Relaxed surfaces of Li3Al2Zn4GaSi10S10 (C2/m)

Miller indices refer to the conventional cell with roughly a = 100.4 Å, b = 3.8 Å, c = 6.3 Å, beta = 94.2°. A slab's termination, or an adsorbate's site, needn't be the most stable one. Unless it was free, the lattice is the bulk crystal's, which may come from another functional.

A (20-1) slab (8 Al, 4 Ga, 12 Li, 40 S, 40 Si and 16 Zn atoms), relaxed in r2SCAN+rVV10 with the first 68 atoms held:
120
Lattice="3.7791 0 0 1.8895 50.1562 0 0 0 29.4923" pbc="T T F"
Ga 3.779 34.742 11.228
S 3.779 45.979 11.259
S 1.89 42.712 11.403
Si 1.89 31.45 11.585
Si 3.779 28.142 11.744
S 3.779 39.429 11.669
S 1.89 35.987 11.751
Si 1.89 24.834 11.915
Si 3.779 21.528 12.086
Si 1.89 18.209 12.266
Si 3.779 32.612 12.294
Si 1.89 29.293 12.474
Si 3.779 25.986 12.645
S 3.779 14.834 12.808
Si 1.89 22.678 12.815
S 1.89 11.392 12.89
Si 3.779 19.37 12.974
S 3.779 8.108 13.157
S 1.89 4.841 13.301
Ga 1.89 16.078 13.331
S 3.779 1.715 13.513
Li 1.89 49.405 13.504
Zn 3.779 46.122 13.649
Li 3.779 12.584 13.657
Zn 1.89 42.77 13.731
Zn 1.89 9.323 13.81
Al 3.779 39.509 13.883
Zn 3.779 5.992 14.082
Li 1.89 36.114 14.178
Al 1.89 2.742 14.263
S 1.89 44.977 14.427
S 3.779 48.279 14.355
Si 3.779 32.795 14.639
S 3.779 41.698 14.628
S 1.89 38.537 14.733
Si 1.89 29.462 14.817
Si 3.779 26.119 14.991
Si 1.89 22.777 15.164
S 3.779 34.911 15.156
Si 3.779 19.432 15.326
Si 1.89 31.72 15.505
S 1.89 16.241 15.675
Si 3.779 28.375 15.667
Si 1.89 25.033 15.839
Si 3.779 21.69 16.013
S 3.779 12.615 16.097
S 1.89 9.454 16.203
Si 1.89 18.357 16.192
S 3.779 6.175 16.403
S 1.89 2.873 16.475
Al 3.779 48.41 16.567
Li 3.779 15.038 16.653
Zn 1.89 45.161 16.748
Al 1.89 11.643 16.948
Zn 3.779 41.829 17.021
Zn 3.779 8.382 17.1
Zn 1.89 5.031 17.181
Li 1.89 38.568 17.173
Li 3.779 1.747 17.326
S 1.89 49.437 17.317
Ga 3.779 35.074 17.499
S 3.779 46.311 17.529
S 1.89 43.044 17.673
Si 1.89 31.782 17.856
S 3.779 39.761 17.94
Si 3.779 28.474 18.015
S 1.89 36.319 18.022
Si 1.89 25.166 18.185
S 1.89 4.563 7.022
S 3.779 1.417 7.166
Al 1.89 2.443 7.905
Li 1.89 49.351 7.91
Zn 3.779 45.7 7.98
Zn 3.779 5.168 8.1
S 1.89 44.462 8.149
S 3.779 47.939 8.083
S 3.779 12.144 9.74
S 1.89 9.063 9.888
S 1.89 2.53 10.166
S 3.779 5.855 10.249
Al 3.779 48.087 10.31
Zn 1.89 44.888 10.4
Al 1.89 11.184 10.633
Li 3.779 14.234 10.607
Zn 3.779 8.161 10.781
Zn 1.89 4.678 10.899
Li 3.779 1.484 11.03
S 1.89 49.15 10.981
Li 1.89 38.209 11.244
Zn 3.779 41.574 11.272
Si 3.779 21.889 18.367
Si 1.89 18.582 18.538
Si 3.779 32.932 18.602
Si 1.89 29.624 18.746
Si 3.779 26.328 18.964
S 3.779 15.184 19.125
Si 1.89 23.028 19.119
S 1.89 11.62 19.188
Si 3.779 19.74 19.295
S 3.779 8.154 19.412
Zn 1.89 9.385 19.456
Li 3.779 12.919 19.637
Ga 1.89 16.467 19.62
Zn 1.89 42.517 19.876
Al 3.779 39.807 20.221
Li 1.89 36.513 20.534
Si 3.779 33.48 20.987
S 1.89 38.872 21.032
S 3.779 41.999 20.963
Si 1.89 29.832 21.109
Si 1.89 32.167 21.192
Si 3.779 26.827 21.376
Si 1.89 23.182 21.493
S 3.779 35.438 21.546
Si 1.89 25.512 21.556
Si 3.779 20.218 21.71
S 1.89 16.856 21.922
Si 1.89 18.919 21.882
Si 3.779 29.009 22.258
Si 3.779 22.372 22.653

A (51-1) slab (16 Al, 8 Ga, 24 Li, 80 S, 80 Si and 32 Zn atoms), relaxed in r2SCAN+rVV10:
240
Lattice="7.329 0 0 0.6511 50.4714 0 0 0 26.8449" pbc="T T F"
S 3.513 6.068 6.812
S 5.13 34.279 6.863
Si 1.951 30.586 7.017
S 2.654 46.131 7.114
Si 3.926 25.094 7.374
S 1.409 35.913 7.384
S 7.468 11.568 7.541
Si 0.819 20.82 7.541
Si 5.741 32.526 7.576
S 3.584 12.448 7.924
Zn 2.573 4.51 8.016
Zn 6.683 9.67 8.044
Si 1.704 25.966 7.962
Si 4.406 22.876 8.055
Si 1.443 28.341 8.087
Zn 7.304 42.127 8.073
Li 7.042 49.655 8.073
S 6.266 1.433 8.15
S 2.698 2.327 8.194
Ga 5.844 17.311 8.178
Si 3.955 31.107 8.203
Li 2.315 37.766 8.244
S 5.292 41.352 8.242
Zn 5.05 5.946 8.31
Li 3.724 14.646 8.284
Si 0.623 32.143 8.297
S 2.027 42.58 8.34
Al 3.251 47.746 8.372
Si 2.999 21.074 8.487
Si 0.34 18.784 8.711
Si 6.72 22.46 8.67
Si 3.995 18.934 8.832
S 5.388 48.068 8.84
Al 1.981 11.352 8.871
Li 5.658 12.401 8.935
Si 4.864 29.147 8.924
Ga 1.318 34.423 8.93
Zn 2.405 44.802 8.899
S 2.552 9.131 9.005
S 6.228 7.807 9.052
Li 5.257 35.439 9.085
Al 6.02 39.428 9.12
Li 0.92 1.359 9.339
Al 4.609 2.183 9.295
S 1.789 49.094 9.332
S 5.914 15.245 9.368
Si 0.32 24.56 9.351
S 0.816 39.235 9.426
S 4.432 37.992 9.545
Si 3.169 27.774 9.629
Si 7.024 28.824 9.613
Si 3.923 25.549 9.68
Zn 5.956 46.105 9.725
Si 2.187 17.945 9.902
S 5.291 4.385 10.035
Zn 1.072 7.75 10.048
S 2.482 15.813 10.002
S 1.633 5.517 10.113
Si 5.855 19.166 10.23
S 3.354 34.238 10.24
Zn 4.448 8.947 10.279
Si 7.523 31.001 10.284
Zn 1.587 41.289 10.27
S 4.401 44.524 10.252
Si 3.887 32.162 10.403
S 0.765 45.691 10.447
Zn 5.143 42.359 10.473
S 7.167 35.357 10.61
Si 6.525 21.31 10.732
Si 2.948 22.089 10.738
Si 2.233 24.305 10.725
Li 0.652 14.476 10.834
Si 5.987 25.424 10.791
S 5.347 10.965 10.902
S 1.449 12.145 11.024
Li 5.01 49.123 11.054
Zn 7.361 4.237 11.173
Ga 4.521 15.732 11.2
Al 1.451 47.81 11.166
S 4.266 1.063 11.316
Zn 3.587 5.327 11.328
Li 7.81 37.579 11.298
Si 6.603 27.533 11.499
Si 2.196 30.966 11.507
S 3.529 41.005 11.499
S 0.665 2.088 11.582
Si 5.895 31.958 11.636
S 7.188 42.213 11.559
Al 4.149 38.775 11.707
Si 2.885 28.74 11.751
Si 1.218 20.98 11.888
Al 7.243 10.86 12.033
Si 5.494 17.749 12.028
S 4.225 7.459 12.089
Si 1.848 18.733 12.097
Si 4.849 22.085 12.107
S 3.449 47.597 12.106
S 0.639 8.672 12.24
Li 3.577 11.977 12.191
Zn 7.833 44.314 12.346
Ga 6.706 34.064 12.428
S 7.095 48.645 12.385
Li 6.331 0.715 12.546
Li 3.176 35.191 12.543
Zn 4.036 45.423 12.456
Al 2.623 1.901 12.573
S 6.147 38.716 12.642
Si 5.565 24.182 12.744
S 2.505 37.617 12.663
Si 1.226 27.434 12.788
Si 4.94 28.477 12.836
S 4.251 14.21 12.916
Si 1.911 25.205 12.862
Zn 6.265 7.382 13.15
S 0.726 15.354 13.193
Si 7.521 17.445 13.173
S 3.35 4.002 13.266
S 6.981 5.197 13.343
Zn 2.657 8.499 13.442
Si 3.845 18.688 13.357
Zn 6.806 40.774 13.403
Si 5.619 30.586 13.488
S 2.482 44.077 13.502
S 6.113 45.272 13.579
Si 1.942 31.828 13.672
S 1.409 33.92 13.652
Zn 3.198 41.891 13.695
S 5.212 35.063 13.928
Si 4.523 20.796 14.009
Si 7.552 24.068 13.982
Si 0.909 21.84 14.057
Si 3.898 25.091 14.101
S 3.316 10.558 14.203
S 6.958 11.657 14.181
Li 6.287 14.083 14.302
Al 6.84 47.372 14.271
Li 3.132 48.559 14.299
Zn 5.427 3.85 14.389
Ga 2.757 15.21 14.417
S 2.368 0.629 14.46
Zn 1.63 4.959 14.499
S 1.495 40.602 14.605
S 6.014 1.677 14.739
Si 4.614 27.188 14.738
Si 7.615 30.54 14.748
Li 5.886 37.296 14.654
Si 3.969 31.524 14.817
Al 2.22 38.413 14.812
S 5.238 41.815 14.756
Si 0.916 28.293 14.957
Al 5.314 10.499 15.138
Si 6.578 20.533 15.093
Si 3.568 17.316 15.209
S 2.275 7.06 15.286
S 5.934 8.268 15.346
Si 7.267 18.308 15.337
Si 2.86 21.74 15.346
S 1.469 47.186 15.263
Li 1.653 11.695 15.547
Zn 5.876 43.947 15.517
S 5.197 48.211 15.529
Ga 4.943 33.542 15.645
Al 0.684 1.463 15.678
Zn 2.102 45.036 15.672
Li 4.453 0.15 15.791
S 0.685 37.129 15.821
S 4.116 38.308 15.943
Li 1.482 34.798 16.011
Si 3.476 23.85 16.054
Si 7.23 24.968 16.12
Si 6.515 27.184 16.107
Si 2.938 27.964 16.113
S 2.296 13.917 16.235
S 1.37 3.583 16.397
Zn 4.321 6.914 16.372
Si 5.576 17.111 16.442
S 5.063 4.75 16.593
Zn 0.547 7.984 16.575
S 6.109 15.036 16.605
Si 1.94 18.272 16.561
Si 3.608 30.107 16.615
Zn 5.015 40.326 16.566
S 7.83 43.756 16.731
S 6.981 33.461 16.842
Zn 1.062 41.524 16.797
S 4.173 44.889 16.81
Si 7.276 31.328 16.943
Zn 3.508 3.169 17.12
Si 2.439 20.449 17.232
Si 6.294 21.499 17.216
Si 5.54 23.725 17.165
S 5.031 11.281 17.3
S 1.318 10.039 17.419
S 0.346 0.179 17.512
Si 1.814 24.713 17.494
S 3.55 34.028 17.477
Al 4.854 47.09 17.55
Li 1.215 47.914 17.506
Al 3.443 9.846 17.725
Li 4.207 13.835 17.76
S 6.912 40.143 17.84
S 3.235 41.466 17.793
Zn 7.059 4.471 17.946
Ga 0.816 14.85 17.915
Si 4.599 20.127 17.921
Li 3.805 36.872 17.91
S 4.075 1.206 18.005
Si 5.468 30.339 18.013
Al 7.482 37.922 17.973
Si 1.794 30.49 18.134
Si 2.743 26.814 18.175
Si 6.464 28.199 18.358
Al 6.212 1.528 18.473
S 0.107 6.693 18.505
Si 1.511 17.131 18.548
Zn 4.414 43.328 18.535
S 4.171 7.922 18.603
Li 7.149 11.508 18.601
Si 5.508 18.166 18.642
Li 5.739 34.627 18.56
Ga 3.619 31.962 18.667
S 6.766 46.947 18.651
S 3.198 47.84 18.695
Zn 2.159 7.146 18.772
Si 0.691 20.933 18.758
Si 5.058 26.397 18.79
Zn 2.78 39.603 18.8
Zn 6.89 44.764 18.829
Li 3.072 50.09 18.772
Si 0.43 23.308 18.883
S 5.879 36.825 18.921
Si 3.722 16.748 19.269
Si 1.316 28.453 19.304
S 1.995 37.705 19.304
S 0.725 13.36 19.461
Si 5.537 24.179 19.471
S 6.809 3.142 19.731
Si 7.512 18.687 19.828
S 4.334 14.994 19.982
S 5.95 43.206 20.032

A (001) slab (8 Al, 4 Ga, 12 Li, 40 S, 40 Si and 16 Zn atoms), relaxed in r2SCAN+rVV10 with the first 64 atoms held:
120
Lattice="3.7791 0 0 1.8895 50.2173 0 0 0 29.0501" pbc="T T F"
Ga 1.89 15.491 11.272
Si 3.779 18.802 11.329
Si 1.89 30.961 11.458
Ga 3.779 34.272 11.515
Si 1.89 22.104 11.584
Li 1.89 37.779 11.628
Si 3.779 25.408 11.828
Zn 3.779 41.034 11.884
Zn 1.89 44.373 12.03
Si 1.89 28.71 12.071
S 1.89 35.442 12.19
Si 3.779 32.025 12.307
Al 3.779 47.62 12.257
S 3.779 38.867 12.539
S 1.89 1.997 12.742
S 1.89 42.158 12.684
S 3.779 45.418 12.949
S 3.779 5.282 13.083
S 1.89 48.546 13.128
S 1.89 8.561 13.293
Li 3.779 0.774 13.446
S 3.779 11.711 13.583
S 1.89 15.361 13.617
Zn 1.89 4.05 13.712
Si 3.779 18.571 13.669
Si 1.89 21.909 13.926
Zn 3.779 7.386 14.049
Si 3.779 25.247 14.172
Al 1.89 10.639 14.306
Li 3.779 14.045 14.437
Si 1.89 17.396 14.394
Si 1.89 28.585 14.417
Si 3.779 20.725 14.633
Li 1.89 35.265 14.613
Si 3.779 31.914 14.656
Al 3.779 38.671 14.744
Si 1.89 24.063 14.878
Zn 1.89 41.924 15.001
Si 3.779 27.401 15.124
Zn 3.779 45.26 15.338
Si 1.89 30.739 15.381
S 3.779 33.949 15.433
S 1.89 37.599 15.467
Li 1.89 48.536 15.604
S 3.779 40.749 15.757
S 3.779 0.764 15.922
S 1.89 44.028 15.967
S 1.89 3.892 16.101
S 3.779 47.313 16.308
S 3.779 7.152 16.366
S 1.89 10.443 16.512
Si 1.89 17.285 16.744
Al 1.89 1.69 16.794
S 3.779 13.868 16.86
Zn 3.779 4.937 17.02
Si 3.779 20.6 16.979
Zn 1.89 8.276 17.166
Si 1.89 23.902 17.222
Li 3.779 11.531 17.422
Ga 1.89 15.038 17.535
Si 3.779 27.206 17.466
Si 3.779 18.349 17.592
Si 1.89 30.508 17.722
Ga 3.779 33.819 17.779
S 3.779 11.629 6.855
S 1.89 8.468 6.95
Al 1.89 10.634 7.645
Zn 3.779 7.966 8.077
Li 3.779 12.914 8.784
S 3.779 1.252 9.642
S 1.89 44.26 9.712
Zn 3.779 45.51 9.708
S 1.89 4.37 9.791
S 1.89 10.923 9.946
S 3.779 47.733 10.032
Li 1.89 49.162 9.96
S 3.779 7.585 10.283
Al 1.89 2.202 10.489
Si 1.89 17.739 10.522
Zn 3.779 5.214 10.734
S 3.779 14.226 10.698
Si 3.779 21.045 10.822
Zn 1.89 8.787 10.864
Si 1.89 24.349 11.061
Li 3.779 11.845 11.195
Si 3.779 27.649 11.312
Si 1.89 21.649 17.867
Li 1.89 37.328 18.009
Si 3.779 24.955 18.139
Zn 3.779 40.587 18.195
Si 1.89 28.255 18.334
S 1.89 34.955 18.44
Zn 1.89 44.079 18.366
Si 3.779 31.554 18.604
Al 3.779 47.126 18.563
S 3.779 38.422 18.8
S 1.89 41.763 18.835
S 1.89 1.612 19.018
Li 3.779 0.181 19.201
S 3.779 5.083 19.328
S 3.779 44.983 19.255
Zn 1.89 3.83 19.353
S 1.89 48.104 19.388
S 1.89 15.141 19.865
Si 1.89 17.201 20.077
Si 3.779 18.511 20.056
Si 1.89 21.496 20.242
Si 1.89 23.801 20.608
Si 3.779 25.132 20.593
Si 1.89 28.161 20.704
Si 3.779 31.801 21.037
Li 1.89 34.887 20.977
Zn 1.89 40.967 20.963
Si 1.89 30.471 21.078
Al 3.779 38.218 21.072
Si 3.779 20.528 21.276
Si 3.779 27.195 21.734
S 3.779 33.675 21.834
S 1.89 37.181 21.756
S 3.779 40.331 22.004

A (80-3) slab (20 Al, 10 Ga, 30 Li, 100 S, 100 Si and 40 Zn atoms), relaxed in r2SCAN+rVV10 with the first 183 atoms held:
300
Lattice="3.7791 0 0 1.8895 150.931 0 0 0 28.9692" pbc="T T F"
Zn 1.89 92.364 11.294
S 3.779 99.977 11.274
Si 3.779 33.125 11.373
Si 3.779 122.58 11.374
Si 1.89 130.354 11.439
S 3.779 2.025 11.54
S 1.89 63.136 11.584
Li 3.779 89.111 11.581
S 1.89 96.863 11.616
Li 1.89 150.492 11.633
Si 1.89 29.803 11.69
Si 1.89 119.271 11.692
Si 3.779 127.057 11.748
S 3.779 35.261 11.802
S 3.779 59.982 11.822
Zn 3.779 6.322 11.931
S 3.779 93.604 11.895
Zn 3.779 147.217 11.914
Si 3.779 26.47 12.003
Li 1.89 65.58 12.039
Ga 1.89 85.634 12.052
Si 1.89 123.759 12.055
Zn 1.89 143.872 12.135
Al 1.89 3.083 12.246
S 1.89 56.714 12.158
Si 1.89 23.138 12.314
Si 1.89 32.087 12.283
S 1.89 90.335 12.298
S 3.779 53.418 12.367
S 3.779 115.921 12.374
Si 3.779 120.461 12.352
Al 3.779 140.621 12.423
Al 3.779 62.2 12.475
Si 3.779 82.36 12.546
S 3.779 86.899 12.523
S 3.779 149.402 12.53
Si 3.779 19.803 12.615
Si 3.779 28.752 12.584
S 1.89 112.486 12.599
Al 3.779 48.807 12.651
S 1.89 146.106 12.739
Zn 1.89 58.949 12.762
Si 1.89 79.061 12.842
Ga 1.89 117.186 12.845
Si 1.89 25.42 12.895
Li 1.89 137.24 12.858
Zn 1.89 45.568 12.967
Zn 3.779 55.603 12.983
S 3.779 109.216 13.002
S 1.89 16.629 13.096
Si 3.779 75.763 13.15
S 3.779 142.839 13.076
Si 3.779 22.087 13.208
Si 1.89 83.55 13.205
Li 1.89 52.329 13.265
S 1.89 105.958 13.282
Li 3.779 113.709 13.316
S 1.89 139.684 13.313
Zn 3.779 42.251 13.378
S 1.89 49.864 13.358
Si 1.89 18.765 13.524
Si 1.89 72.467 13.458
Si 3.779 80.241 13.523
Si 3.779 133.943 13.457
S 3.779 102.843 13.624
Zn 1.89 110.457 13.604
S 3.779 13.023 13.668
Li 1.89 38.998 13.665
S 3.779 46.75 13.7
Li 3.779 100.379 13.717
Si 3.779 69.158 13.776
Si 1.89 76.944 13.832
Si 1.89 130.621 13.774
S 1.89 9.869 13.905
S 3.779 136.079 13.886
S 1.89 43.491 13.979
Zn 1.89 97.104 13.998
Zn 3.779 107.14 14.014
Li 3.779 15.467 14.123
Ga 3.779 35.521 14.136
Si 3.779 73.646 14.139
Si 3.779 127.288 14.087
S 3.779 6.601 14.242
Zn 3.779 93.759 14.219
Al 1.89 103.901 14.33
S 3.779 40.222 14.382
Si 1.89 70.348 14.436
Si 1.89 123.956 14.398
Si 1.89 132.905 14.367
S 1.89 3.305 14.451
S 1.89 65.808 14.458
Al 1.89 90.508 14.506
Al 1.89 12.087 14.559
Si 1.89 32.247 14.629
S 1.89 36.786 14.607
S 1.89 99.29 14.614
S 3.779 62.373 14.683
Si 3.779 120.621 14.698
Si 3.779 129.57 14.668
Al 3.779 149.625 14.735
Zn 3.779 8.836 14.846
S 3.779 95.993 14.823
Si 3.779 28.948 14.926
Ga 3.779 67.073 14.929
Li 3.779 87.128 14.942
Si 1.89 126.238 14.979
Zn 1.89 5.491 15.067
S 1.89 59.104 15.086
Zn 1.89 146.386 15.051
Si 1.89 25.65 15.234
S 1.89 92.726 15.16
S 1.89 117.447 15.18
Li 3.779 2.216 15.348
Si 3.779 33.437 15.289
Si 3.779 122.905 15.291
S 3.779 55.845 15.365
Li 1.89 63.597 15.4
S 3.779 89.571 15.397
S 1.89 150.682 15.441
Si 3.779 22.354 15.542
Si 1.89 83.83 15.541
Zn 3.779 143.069 15.461
Si 1.89 30.128 15.607
Si 1.89 119.583 15.608
S 1.89 52.73 15.708
Zn 3.779 60.344 15.688
Li 1.89 139.816 15.749
Li 1.89 50.266 15.801
S 3.779 113.842 15.752
S 3.779 147.568 15.784
Si 1.89 19.045 15.86
Si 3.779 26.832 15.915
Si 3.779 80.508 15.858
S 1.89 85.966 15.969
S 1.89 110.687 15.989
Zn 3.779 46.991 16.082
Zn 1.89 57.027 16.098
S 1.89 144.309 16.063
Si 1.89 23.534 16.223
Si 1.89 77.175 16.171
Li 3.779 116.285 16.207
Ga 3.779 136.34 16.22
Zn 1.89 43.646 16.303
S 3.779 107.42 16.326
Al 3.779 53.788 16.414
S 3.779 15.696 16.542
Si 3.779 20.235 16.52
Si 3.779 73.843 16.482
Si 3.779 82.792 16.451
S 1.89 104.123 16.535
S 3.779 141.04 16.466
Al 3.779 40.395 16.59
Al 1.89 112.905 16.643
S 3.779 49.177 16.698
Si 1.89 133.065 16.713
S 1.89 137.604 16.691
S 1.89 12.26 16.767
Si 1.89 70.508 16.782
Si 1.89 79.457 16.751
Al 1.89 99.512 16.819
S 1.89 45.88 16.907
Zn 3.779 109.654 16.93
Ga 1.89 16.96 17.013
Li 1.89 37.015 17.026
Si 3.779 129.766 17.01
Si 3.779 76.125 17.062
Zn 3.779 96.273 17.135
S 3.779 8.991 17.17
S 3.779 42.613 17.244
Zn 1.89 106.309 17.151
S 3.779 67.334 17.263
Si 1.89 126.468 17.318
Si 1.89 72.792 17.375
Li 3.779 103.034 17.432
Si 3.779 134.255 17.373
Li 3.779 13.484 17.484
S 1.89 39.458 17.481
Zn 1.89 92.956 17.545
S 3.779 100.57 17.525
Si 3.779 33.717 17.625
Si 3.779 123.172 17.626
Si 3.779 69.47 17.692
Si 1.89 130.946 17.691
S 1.89 105.406 7.026
S 3.779 102.272 7.295
Al 1.89 103.326 7.996
Li 3.779 100.064 8.069
Zn 3.779 106.059 8.076
Zn 1.89 96.439 8.377
S 1.89 98.684 8.381
S 3.779 95.207 8.582
S 3.779 55.231 9.047
S 1.89 52.141 9.427
S 3.779 113.101 9.421
S 1.89 110.028 9.697
Zn 3.779 142.754 9.816
S 1.89 143.964 9.798
Li 1.89 139.236 9.957
Li 1.89 49.905 10.084
Al 3.779 53.193 10.114
Zn 1.89 55.921 10.051
S 3.779 106.834 10.194
Li 3.779 115.226 10.201
Si 1.89 132.356 10.157
S 3.779 140.524 10.184
S 1.89 103.502 10.251
S 3.779 48.57 10.442
Al 1.89 112.18 10.353
S 1.89 136.927 10.364
Zn 3.779 46.312 10.458
Ga 3.779 135.587 10.532
Al 1.89 98.923 10.601
Zn 3.779 109.165 10.628
S 1.89 45.113 10.683
Zn 3.779 95.705 10.834
Zn 1.89 105.681 10.891
Si 3.779 129.185 10.988
S 1.89 5.277 11.188
Li 3.779 102.475 11.15
Si 1.89 125.885 11.188
Si 3.779 133.323 11.155
Zn 1.89 10.096 17.033
S 1.89 97.427 17.795
S 1.89 63.714 17.914
Li 3.779 89.721 17.878
Si 1.89 119.89 17.945
Si 1.89 30.188 18.003
Si 1.89 32.483 18.067
S 3.779 35.728 18.081
S 3.779 60.528 18.113
S 3.779 94.162 18.069
Si 3.779 127.66 18.052
Li 1.89 66.195 18.195
Si 3.779 27.111 18.314
Ga 1.89 86.106 18.349
Si 1.89 124.355 18.322
Zn 1.89 143.871 18.292
S 1.89 57.298 18.437
Si 1.89 23.574 18.627
S 3.779 53.908 18.648
S 1.89 90.93 18.595
Si 1.89 25.877 18.729
Zn 3.779 56.106 18.724
Al 3.779 62.742 18.73
S 3.779 87.471 18.679
S 3.779 116.522 18.672
Si 3.779 121.074 18.659
Al 3.779 141.17 18.741
Li 1.89 52.496 18.782
Si 3.779 83.125 18.829
Si 3.779 20.542 18.919
S 1.89 112.971 18.883
Si 3.779 29.324 19.045
Zn 1.89 46.603 19.03
Al 3.779 49.332 18.953
Si 1.89 19.251 19.144
Zn 1.89 59.56 19.117
Ga 1.89 117.824 19.115
Si 1.89 79.546 19.176
Si 3.779 80.849 19.244
Zn 1.89 110.75 19.242
Li 1.89 137.888 19.199
S 3.779 109.518 19.25
Li 3.779 114.285 19.281
S 1.89 17.22 19.372
Si 3.779 76.482 19.433
S 3.779 143.397 19.392
S 1.89 140.275 19.594
Si 3.779 22.739 19.708
S 1.89 50.383 19.669
Si 1.89 84.162 19.717
Si 3.779 134.87 19.739
Si 1.89 72.921 19.793
Si 3.779 74.226 19.919
S 3.779 47.306 20.03
Si 3.779 70.009 20.021
Si 1.89 133.564 20.023
Si 1.89 131.231 20.051
S 3.779 136.846 20.242
Si 1.89 77.514 20.318
Zn 3.779 93.815 20.295
Si 3.779 128.253 20.443
Ga 3.779 67.733 20.574
S 1.89 66.414 20.735
Si 1.89 124.61 20.687
Si 1.89 126.942 20.659
Al 1.89 91.153 20.836
Li 3.779 88.092 20.879
S 3.779 62.827 20.977
Si 1.89 70.944 21.045
Si 3.779 121.664 21.048
Li 1.89 64.126 21.153
Si 3.779 130.466 21.242
Si 1.89 120.373 21.271
S 1.89 59.395 21.411
Zn 3.779 60.619 21.404
S 1.89 93.363 21.448
S 1.89 118.313 21.398
S 3.779 90.234 21.755
Si 3.779 123.861 21.889
